Relaxed crystal structures

FeScO3 (R-3), relaxed in r2SCAN+U:
{"group": "R-3", "cell": {"a": 5.211, "c": 13.983}, "sites": [["Sc", "6c", 0, 0, 0.3574], ["Fe", "6c", 0, 0, 0.1463], ["O", "18f", 0.3072, 0.0111, 0.2485]]}

MgFeO2 (I41/a), relaxed in r2SCAN+U:
{"group": "I4_1/a", "origin": 2, "cell": {"a": 6.01, "c": 8.668}, "sites": [["Mg", "8c", 0, 0, 0], ["Fe", "8d", 0, 0, 0.5], ["O", "16f", 0.0102, 0.0041, 0.2423]]}

MgFe2O3 (P-3m1), relaxed in HSE06:
{"group": "P-3m1", "cell": {"a": 3.047, "c": 7.328}, "sites": [["Mg", "1a", 0, 0, 0], ["Fe", "2d", "1/3", "2/3", 0.668], ["O", "2d", "1/3", "2/3", 0.161], ["O", "1b", 0, 0, 0.5]]}

Mg5Fe6O11 (C2), relaxed in r2SCAN+U:
{"group": "C2", "cell": {"a": 5.182, "b": 3.05, "c": 27.493, "beta": 91.83}, "sites": [["Mg", "2a", 0, 0, 0], ["Mg", "4c", 0.0027, 0.5015, 0.3628], ["Mg", "4c", 0.248, 0.9999, 0.8186], ["Fe", "4c", 0.124, 0.5, 0.9093], ["Fe", "4c", 0.128, 0.0001, 0.2721], ["Fe", "4c", 0.1625, 0.0404, 0.5465], ["O", "2b", 0, 0.5901, 0.5], ["O", "4c", 0.076, 0.4999, 0.7757], ["O", "4c", 0.0801, 0.9999, 0.1385], ["O", "4c", 0.1679, 0.0002, 0.6801], ["O", "4c", 0.172, 0.5, 0.0429], ["O", "4c", 0.1798, 0.9959, 0.4058]]}
